Relaxed surfaces of ZrB12 (Fm-3m)

Miller indices refer to the conventional cell with roughly a = 7.4 Å. A slab's termination, or an adsorbate's site, needn't be the most stable one. Unless it was free, the lattice is the bulk crystal's, which may come from another functional.

A (100) slab with B8Zr2 beyond the crystal's formula (80 B and 8 Zr atoms), relaxed in r2SCAN:
88
Lattice="7.3927 0 0 0 7.3927 0 0 0 26.0891" pbc="T T F"
B 0.994 2.696 7.436
B 6.399 2.696 7.436
B 0.994 4.697 7.436
B 6.399 4.697 7.436
B 2.167 1.529 7.679
B 5.226 1.529 7.679
B 2.167 5.863 7.679
B 5.226 5.863 7.679
Zr 0 0 7.817
Zr 3.696 3.696 7.797
B 2.338 0 8.496
B 5.054 0 8.496
B 3.696 1.36 8.481
B 3.696 6.033 8.481
B 0 2.425 8.846
B 1.277 3.696 8.835
B 6.115 3.696 8.835
B 0 4.967 8.846
B 1.295 0 9.893
B 6.098 0 9.893
B 3.696 2.397 9.881
B 3.696 4.996 9.881
B 0 1.221 9.994
B 2.474 3.696 9.985
B 4.919 3.696 9.985
B 0 6.172 9.994
Zr 3.696 0 10.845
Zr 0 3.696 11.021
B 1.316 1.176 11.206
B 6.077 1.176 11.206
B 2.513 2.373 11.175
B 4.88 2.373 11.175
B 2.513 5.02 11.175
B 4.88 5.02 11.175
B 1.316 6.217 11.206
B 6.077 6.217 11.206
B 0 1.282 12.422
B 2.398 3.696 12.365
B 4.995 3.696 12.365
B 0 6.111 12.422
B 1.207 0 12.532
B 6.185 0 12.532
B 3.696 2.48 12.49
B 3.696 4.913 12.49
B 3.696 1.217 13.599
B 1.207 3.696 13.557
B 6.185 3.696 13.557
B 3.696 6.176 13.599
B 2.398 0 13.724
B 4.995 0 13.724
B 0 2.415 13.667
B 0 4.978 13.667
B 2.513 1.324 14.914
B 4.88 1.324 14.914
B 1.316 2.52 14.884
B 6.077 2.52 14.884
B 1.316 4.872 14.884
B 6.077 4.872 14.884
B 2.513 6.069 14.914
B 4.88 6.069 14.914
Zr 0 0 15.068
Zr 3.696 3.696 15.244
B 2.474 0 16.104
B 4.919 0 16.104
B 0 2.476 16.095
B 0 4.917 16.095
B 3.696 1.299 16.208
B 1.295 3.696 16.196
B 6.098 3.696 16.196
B 3.696 6.093 16.208
B 0 1.271 17.243
B 0 6.122 17.243
B 1.277 0 17.254
B 6.115 0 17.254
B 3.696 2.336 17.608
B 2.338 3.696 17.593
B 5.054 3.696 17.593
B 3.696 5.057 17.608
Zr 3.696 0 18.292
Zr 0 3.696 18.272
B 2.167 2.167 18.41
B 5.226 2.167 18.41
B 2.167 5.226 18.41
B 5.226 5.226 18.41
B 0.994 1 18.653
B 6.399 1 18.653
B 0.994 6.392 18.653
B 6.399 6.392 18.653

A (100) slab with B2Zr beyond the crystal's formula (86 B and 8 Zr atoms), relaxed in r2SCAN:
94
Lattice="7.3927 0 0 0 7.3927 0 0 0 28.5971" pbc="T T F"
B 0 2.004 7.884
B 1.615 1.75 8.039
B 5.778 1.75 8.039
B 1.047 3.302 8.327
B 6.345 3.302 8.327
B 2.82 0.745 8.522
B 4.573 0.745 8.522
B 1.352 4.954 8.755
B 6.041 4.954 8.755
B 2.654 6.126 8.798
B 4.739 6.126 8.798
Zr 3.696 3.827 9.05
Zr 0 7.288 8.953
B 0 2.477 9.733
B 3.696 1.178 9.98
B 1.23 3.804 10.026
B 6.163 3.804 10.026
B 0 5.091 9.983
B 2.433 7.324 10.018
B 4.96 7.324 10.018
B 3.696 6.077 10.167
B 0 1.281 11.078
B 3.696 2.434 11.133
B 1.242 0.019 11.177
B 6.151 0.019 11.177
B 2.42 3.68 11.205
B 4.973 3.68 11.205
B 0 6.17 11.244
B 3.696 4.905 11.289
Zr 0 3.706 12.303
Zr 3.696 7.375 12.331
B 1.221 1.286 12.413
B 6.172 1.286 12.413
B 2.454 2.426 12.446
B 4.938 2.426 12.446
B 1.264 6.163 12.449
B 6.129 6.163 12.449
B 2.413 4.926 12.469
B 4.979 4.926 12.469
B 1.266 0.01 13.691
B 6.127 0.01 13.691
B 0 1.25 13.716
B 3.696 2.429 13.726
B 2.445 3.688 13.716
B 4.948 3.688 13.716
B 3.696 4.958 13.693
B 0 6.166 13.699
B 3.696 1.227 14.898
B 0 2.435 14.904
B 1.251 3.705 14.881
B 6.141 3.705 14.881
B 0 4.964 14.871
B 3.696 6.142 14.881
B 2.431 7.382 14.906
B 4.962 7.382 14.906
B 2.433 1.23 16.148
B 4.96 1.23 16.148
B 1.283 2.467 16.128
B 6.11 2.467 16.128
B 1.242 4.966 16.151
B 6.151 4.966 16.151
B 2.475 6.107 16.184
B 4.917 6.107 16.184
Zr 0 0.017 16.266
Zr 3.696 3.687 16.294
B 0 2.488 17.308
B 3.696 1.223 17.353
B 1.277 3.713 17.392
B 6.116 3.713 17.392
B 2.455 7.374 17.42
B 4.938 7.374 17.42
B 0 4.959 17.464
B 3.696 6.111 17.519
B 0 1.316 18.43
B 1.263 0.068 18.579
B 6.129 0.068 18.579
B 3.696 2.301 18.614
B 2.467 3.589 18.571
B 4.926 3.589 18.571
B 0 6.214 18.617
B 3.696 4.916 18.865
Zr 0 3.566 19.548
Zr 3.696 0.105 19.644
B 1.042 1.267 19.799
B 6.35 1.267 19.799
B 2.345 2.439 19.843
B 5.048 2.439 19.843
B 0.877 6.648 20.075
B 6.516 6.648 20.075
B 2.649 4.091 20.27
B 4.744 4.091 20.27
B 2.081 5.643 20.558
B 5.311 5.643 20.558
B 3.696 5.388 20.713

A (100) slab with Zr beyond the crystal's formula (84 B and 8 Zr atoms), relaxed in r2SCAN:
92
Lattice="7.3927 0 0 0 7.3927 0 0 0 28.5971" pbc="T T F"
B 5.847 3.574 7.885
B 5.405 2.011 8.01
B 7.023 2.422 8.277
B 4.468 0.765 8.524
B 5.937 5.078 8.579
B 1.264 2.302 8.68
B 2.615 6.438 8.74
B 2.473 1.007 8.8
B 4.706 6.341 8.763
B 1.463 5.223 8.941
Zr 0.107 0.105 9.047
Zr 3.709 3.813 8.975
B 6.172 3.713 9.737
B 7.359 5.098 9.746
B 1.381 3.729 9.78
B 3.668 1.28 10.004
B 0.104 2.521 10.019
B 4.916 0.041 10.066
B 3.682 6.149 10.121
B 2.415 0.011 10.176
B 3.705 2.501 11.14
B 5.001 3.692 11.09
B 7.372 6.133 11.138
B 6.167 0.05 11.182
B 0.016 1.33 11.227
B 2.414 3.718 11.158
B 3.707 4.937 11.246
B 1.214 0.008 11.294
Zr 3.687 0.028 12.366
B 2.44 2.482 12.427
B 4.974 2.492 12.405
B 2.384 4.905 12.441
B 5.024 4.898 12.415
B 6.187 6.122 12.435
B 1.241 1.296 12.492
B 6.147 1.286 12.465
Zr 0.025 3.651 12.478
B 1.167 6.078 12.463
B 3.702 4.979 13.64
B 6.119 0.005 13.69
B 3.708 2.431 13.664
B 2.465 3.698 13.729
B 4.94 3.702 13.717
B 1.268 7.392 13.691
B 7.387 1.243 13.754
B 7.38 6.167 13.764
B 3.709 1.225 14.834
B 3.702 6.15 14.843
B 2.429 0.001 14.906
B 1.231 3.695 14.868
B 6.149 3.691 14.88
B 7.382 4.962 14.933
B 4.97 7.388 14.907
B 7.388 2.414 14.957
B 2.53 1.314 16.134
Zr 3.672 3.741 16.119
B 2.455 6.096 16.105
B 4.942 6.107 16.133
B 4.902 1.271 16.163
B 1.312 2.488 16.156
B 6.065 2.495 16.182
B 1.256 4.911 16.17
B 6.115 4.901 16.192
Zr 0.01 7.365 16.231
B 2.483 7.385 17.304
B 7.382 2.456 17.351
B 1.283 3.675 17.439
B 3.68 6.063 17.371
B 4.922 7.342 17.415
B 3.717 1.26 17.459
B 6.088 3.701 17.507
B 7.384 4.891 17.457
B 1.281 7.382 18.421
B 0.015 1.244 18.476
B 6.173 7.351 18.531
B 3.593 4.872 18.578
B 0.029 6.113 18.593
B 2.315 3.664 18.817
B 3.73 2.294 18.851
B 4.917 3.68 18.861
Zr 7.381 3.579 19.622
Zr 3.589 7.288 19.55
B 2.233 2.17 19.656
B 6.383 1.051 19.834
B 1.223 6.385 19.797
B 1.082 0.955 19.857
B 2.432 5.091 19.918
B 5.152 2.315 20.018
B 6.621 6.627 20.073
B 4.066 4.971 20.321
B 5.684 5.382 20.587
B 5.242 3.818 20.712

A (100) slab with B4Zr beyond the crystal's formula (88 B and 8 Zr atoms), relaxed in r2SCAN:
96
Lattice="7.3927 0 0 0 7.3927 0 0 0 28.5971" pbc="T T F"
B 0 4.9 7.428
B 0.863 3.585 7.519
B 6.53 3.585 7.519
B 3.696 7.375 7.949
B 1.432 2.357 8.519
B 5.96 2.357 8.519
B 1.347 5.07 8.548
B 6.046 5.07 8.548
B 2.601 1.116 8.691
B 4.792 1.116 8.691
B 2.597 6.253 8.682
B 4.796 6.253 8.682
Zr 3.696 3.673 9.039
Zr 0 7.349 9.028
B 0 2.361 9.745
B 1.294 3.691 9.834
B 6.099 3.691 9.834
B 0 4.978 9.905
B 3.696 1.254 10.077
B 3.696 6.11 10.062
B 2.426 7.379 10.064
B 4.967 7.379 10.064
B 0 1.275 11.115
B 2.407 3.693 11.143
B 4.986 3.693 11.143
B 3.696 2.461 11.238
B 3.696 4.924 11.24
B 0 6.108 11.171
B 1.23 7.389 11.233
B 6.163 7.389 11.233
Zr 0 3.718 12.161
Zr 3.696 7.378 12.246
B 1.172 1.308 12.447
B 6.22 1.308 12.447
B 2.38 2.491 12.434
B 5.012 2.491 12.434
B 2.385 4.893 12.433
B 5.007 4.893 12.433
B 1.204 6.097 12.462
B 6.189 6.097 12.462
B 3.696 2.398 13.629
B 3.696 4.983 13.631
B 1.277 0 13.68
B 6.116 0 13.68
B 2.468 3.693 13.734
B 4.925 3.693 13.734
B 0 1.209 13.781
B 0 6.173 13.767
B 3.696 1.22 14.83
B 3.696 6.184 14.816
B 2.419 0 14.917
B 4.973 0 14.917
B 1.229 3.7 14.863
B 6.164 3.7 14.863
B 0 2.409 14.966
B 0 4.995 14.968
B 2.492 1.296 16.135
B 4.901 1.296 16.135
B 2.524 6.084 16.15
B 4.869 6.084 16.15
B 1.311 2.5 16.164
B 6.082 2.5 16.164
B 1.316 4.901 16.164
B 6.077 4.901 16.164
Zr 0 0.014 16.352
Zr 3.696 3.674 16.436
B 2.467 0.004 17.364
B 4.926 0.004 17.364
B 3.696 1.284 17.426
B 0 2.469 17.357
B 0 4.932 17.36
B 1.29 3.7 17.454
B 6.103 3.7 17.454
B 3.696 6.118 17.482
B 1.271 0.014 18.534
B 6.122 0.014 18.534
B 0 1.283 18.535
B 0 6.138 18.52
B 3.696 2.415 18.693
B 2.403 3.701 18.763
B 4.99 3.701 18.763
B 3.696 5.031 18.852
Zr 3.696 0.043 19.569
Zr 0 3.719 19.559
B 1.1 1.14 19.915
B 6.293 1.14 19.915
B 1.096 6.277 19.906
B 6.297 6.277 19.906
B 2.35 2.323 20.049
B 5.043 2.323 20.049
B 2.264 5.035 20.078
B 5.129 5.035 20.078
B 0 0.018 20.648
B 2.834 3.807 21.078
B 4.559 3.807 21.078
B 3.696 2.492 21.169

A (100) slab with B10Zr2 beyond the crystal's formula (82 B and 8 Zr atoms), relaxed in r2SCAN:
90
Lattice="7.3927 0 0 0 7.3927 0 0 0 28.5971" pbc="T T F"
B 6.129 3.696 7.898
B 6.029 2.238 8.528
B 6.029 5.155 8.528
B 2.546 0.931 8.71
B 4.898 0.925 8.733
B 2.546 6.462 8.71
B 4.898 6.468 8.733
B 1.466 2.185 8.92
B 1.466 5.207 8.92
Zr 3.684 3.696 9.012
Zr 0.044 0 9.075
B 7.371 2.363 9.82
B 1.339 3.696 9.75
B 6.103 3.696 9.796
B 7.371 5.03 9.82
B 3.732 1.269 10.008
B 3.732 6.123 10.008
B 2.46 0 10.15
B 4.951 0 10.161
B 2.41 3.696 11.112
B 4.976 3.696 11.094
B 7.384 1.272 11.168
B 3.7 2.462 11.185
B 3.7 4.93 11.185
B 7.384 6.121 11.168
B 1.236 0 11.288
B 6.145 0 11.305
Zr 7.38 3.696 12.101
Zr 3.684 0 12.318
B 2.385 2.509 12.412
B 5.006 2.521 12.412
B 2.385 4.884 12.412
B 5.006 4.872 12.412
B 1.173 1.325 12.474
B 6.217 1.332 12.479
B 1.173 6.068 12.474
B 6.217 6.06 12.479
B 3.695 2.397 13.611
B 3.695 4.996 13.611
B 1.281 0 13.678
B 6.108 0 13.672
B 2.479 3.696 13.735
B 4.904 3.696 13.743
B 0.001 1.209 13.799
B 0.001 6.184 13.799
B 3.695 1.209 14.798
B 3.695 6.184 14.798
B 2.415 0 14.919
B 4.981 0 14.925
B 1.217 3.696 14.862
B 6.185 3.696 14.854
B 0.001 2.397 14.986
B 0.001 4.996 14.986
B 2.523 1.325 16.123
B 4.872 1.332 16.118
B 2.523 6.068 16.123
B 4.872 6.06 16.118
B 1.311 2.509 16.185
B 6.083 2.521 16.185
B 1.311 4.884 16.185
B 6.083 4.872 16.185
Zr 0.012 0 16.279
Zr 3.709 3.696 16.496
B 2.46 0 17.309
B 4.945 0 17.292
B 3.705 1.272 17.43
B 7.39 2.462 17.412
B 7.39 4.93 17.412
B 3.705 6.121 17.43
B 1.286 3.696 17.485
B 6.113 3.696 17.503
B 1.237 0 18.447
B 6.138 0 18.436
B 7.357 1.269 18.59
B 7.357 6.123 18.59
B 3.718 2.363 18.777
B 2.357 3.696 18.847
B 4.986 3.696 18.801
B 3.718 5.03 18.777
Zr 3.653 0 19.522
Zr 0.012 3.696 19.585
B 2.231 2.185 19.677
B 2.231 5.207 19.677
B 1.15 0.931 19.887
B 6.191 0.925 19.864
B 1.15 6.462 19.887
B 6.191 6.468 19.864
B 5.06 2.238 20.069
B 5.06 5.155 20.069
B 4.961 3.696 20.699

A (100) slab with B6Zr beyond the crystal's formula (66 B and 6 Zr atoms), relaxed in r2SCAN:
72
Lattice="7.3927 0 0 0 7.3927 0 0 0 24.9008" pbc="T T F"
B 0 2.863 7.487
B 0 4.53 7.487
B 1.44 3.697 7.695
B 5.952 3.697 7.695
B 3.696 0.002 7.959
B 1.328 2.244 8.575
B 6.065 2.244 8.575
B 1.327 5.15 8.575
B 6.065 5.15 8.575
B 2.487 0.98 8.715
B 4.906 0.98 8.715
B 2.488 6.413 8.714
B 4.905 6.413 8.714
Zr 3.696 3.698 8.974
Zr 0 0 9.075
B 1.269 3.697 9.843
B 6.124 3.697 9.843
B 0 2.404 9.91
B 0 4.989 9.911
B 2.442 0 10.126
B 4.951 0 10.126
B 3.696 1.279 10.053
B 3.696 6.114 10.052
B 2.415 3.697 11.11
B 4.978 3.697 11.11
B 0 1.286 11.166
B 3.696 2.47 11.218
B 3.696 4.924 11.218
B 0 6.107 11.166
B 1.234 0 11.271
B 6.159 0 11.271
Zr 3.696 0 12.45
B 1.202 1.326 12.45
B 6.19 1.326 12.45
B 2.38 2.529 12.45
B 5.013 2.529 12.45
Zr 0 3.696 12.45
B 2.38 4.864 12.451
B 5.013 4.864 12.451
B 1.202 6.067 12.451
B 6.19 6.067 12.451
B 1.234 0 13.63
B 6.159 0 13.63
B 0 1.285 13.735
B 3.696 2.469 13.683
B 3.696 4.923 13.683
B 0 6.107 13.735
B 2.415 3.696 13.79
B 4.978 3.696 13.79
B 2.442 0 14.775
B 4.951 0 14.775
B 3.696 1.279 14.849
B 3.696 6.114 14.848
B 0 2.404 14.99
B 0 4.989 14.99
B 1.269 3.696 15.058
B 6.124 3.696 15.058
Zr 0 0 15.826
Zr 3.696 3.695 15.927
B 2.488 0.98 16.187
B 4.905 0.98 16.187
B 2.487 6.413 16.186
B 4.906 6.413 16.186
B 1.327 2.243 16.326
B 6.065 2.243 16.326
B 1.328 5.149 16.326
B 6.065 5.149 16.326
B 3.696 7.391 16.941
B 1.44 3.696 17.206
B 5.952 3.696 17.206
B 0 2.863 17.414
B 0 4.53 17.413

A (100) slab with B38 beyond the crystal's formula (86 B and 4 Zr atoms), relaxed in r2SCAN:
90
Lattice="7.3927 0 0 0 7.3927 0 0 0 27.2774" pbc="T T F"
B 2.84 0 7.592
B 4.582 0 7.576
B 3.699 1.401 7.642
B 3.699 5.991 7.642
B 1.137 0 8.409
B 6.353 0 8.359
B 3.669 2.827 8.443
B 0.625 2.939 8.383
B 6.607 3.696 8.445
B 0.625 4.453 8.383
B 3.669 4.565 8.443
B 0.069 1.417 8.871
B 0.069 5.975 8.871
B 2.172 3.696 9.019
B 5.097 3.696 9.025
B 6.006 1.002 9.835
B 6.006 6.39 9.835
B 1.426 0.974 9.903
B 4.71 2.277 9.936
B 4.71 5.116 9.936
B 1.426 6.419 9.903
B 2.639 2.285 9.964
B 2.639 5.108 9.964
Zr 3.701 0 10.302
B 0.007 1.439 10.883
B 0.007 5.954 10.883
B 2.426 3.696 11.099
B 4.956 3.696 11.071
B 6.379 0 11.248
B 1.006 0 11.29
B 3.693 2.438 11.295
B 3.693 4.955 11.295
B 0.003 2.662 12.145
B 0.003 4.731 12.145
B 2.352 0 12.385
B 5.041 0 12.365
B 1.351 3.696 12.404
B 6.043 3.696 12.377
B 3.694 1.229 12.467
B 3.694 6.164 12.467
Zr 0 0 13.639
B 2.322 1.208 13.646
B 5.071 1.208 13.631
B 1.092 2.408 13.645
B 6.3 2.408 13.632
Zr 3.696 3.696 13.639
B 1.092 4.984 13.645
B 6.3 4.984 13.632
B 2.322 6.185 13.646
B 5.071 6.185 13.631
B 3.699 1.229 14.811
B 3.699 6.164 14.811
B 2.352 0 14.913
B 5.041 0 14.892
B 1.35 3.696 14.901
B 6.042 3.696 14.874
B 7.39 2.662 15.133
B 7.39 4.731 15.133
B 1.014 0 16.029
B 6.387 0 15.987
B 3.7 2.438 15.982
B 3.7 4.955 15.982
B 2.436 3.696 16.206
B 4.967 3.696 16.178
B 7.386 1.439 16.394
B 7.386 5.954 16.394
Zr 3.691 0 16.975
B 2.682 2.277 17.342
B 4.754 2.285 17.314
B 2.682 5.116 17.342
B 4.754 5.108 17.314
B 1.387 1.002 17.442
B 5.966 0.974 17.374
B 1.387 6.39 17.442
B 5.966 6.419 17.374
B 2.296 3.696 18.252
B 5.221 3.696 18.259
B 7.323 1.417 18.406
B 7.323 5.975 18.406
B 3.724 2.827 18.835
B 0.786 3.696 18.832
B 3.724 4.565 18.835
B 1.04 0 18.918
B 6.256 0 18.868
B 6.767 2.939 18.895
B 6.767 4.453 18.895
B 3.694 1.401 19.636
B 3.694 5.991 19.636
B 2.811 0 19.701
B 4.552 0 19.686
